Relaxed point defects in W7Mo (Im-3m)

Each is one defect in a periodic cell, named by the atoms that it adds and removes. Nearby atoms may have rearranged, and its site needn't be the most stable one. Unless it was free, the lattice is the bulk crystal's, which may come from another functional.

One interstitial Ne atom (Mo8NeW56), relaxed in r2SCAN with the lattice free:
65
Lattice="6.3597 6.3753 -6.3653 6.3597 6.3696 6.3596 6.3597 -6.3696 -6.3596" pbc="T T T"
W 9.539 0.012 -9.541
W 12.719 0.017 -9.496
W 12.719 3.189 -9.542
W 11.138 -1.578 -7.953
W 11.129 1.606 -7.956
W 14.309 1.606 -7.956
W 7.962 4.743 -7.96
W 11.133 4.781 -7.956
W 14.305 4.781 -7.956
W 6.36 -3.147 -6.352
W 9.539 0.009 -6.367
Mo 12.719 0.015 -6.406
W 9.542 3.182 -6.364
W 12.719 3.189 -6.369
W 9.543 6.366 -6.364
Mo 12.719 6.362 -6.366
W 15.896 6.366 -6.364
Mo 6.36 6.166 -6.048
W 4.767 -4.77 -4.767
W 7.952 -4.77 -4.767
W 7.952 -1.59 -4.771
W 4.773 1.584 -4.774
W 7.946 1.584 -4.774
W 11.128 1.6 -4.786
W 14.311 1.6 -4.786
W 11.125 4.784 -4.778
W 14.313 4.784 -4.778
W 11.132 7.958 -4.776
W 14.307 7.958 -4.776
W 4.758 4.751 -4.742
W 7.961 4.751 -4.742
W 3.191 -0.008 -3.187
W 6.36 -0.013 -3.182
W 9.529 -0.008 -3.187
Mo 3.209 3.21 -3.195
W 6.36 3.17 -3.172
Mo 9.51 3.21 -3.195
W 12.719 3.216 -3.196
W 9.54 6.381 -3.182
W 12.719 6.371 -3.185
W 12.719 9.521 -3.185
W 4.815 1.576 -1.588
W 7.904 1.576 -1.588
W 1.886 1.779 -1.616
W 10.833 1.779 -1.616
W 7.941 4.792 -1.593
W 11.133 4.821 -1.593
W 14.305 4.821 -1.593
W 11.132 7.966 -1.596
W 14.307 7.966 -1.596
W 11.117 11.113 -1.601
Ne 12.719 0.782 -1.514
W 3.213 3.212 0.01
W 6.36 3.173 -0.007
W 9.506 3.212 0.01
W 9.54 6.379 -0.007
Mo 12.719 6.367 -0.008
W 12.719 9.512 -0.009
W 9.537 9.551 -0.004
W 4.762 4.757 1.562
W 7.958 4.757 1.562
W 11.127 4.779 1.589
W 6.36 6.222 2.909
Mo 3.178 3.181 3.174
Mo 9.541 3.181 3.174
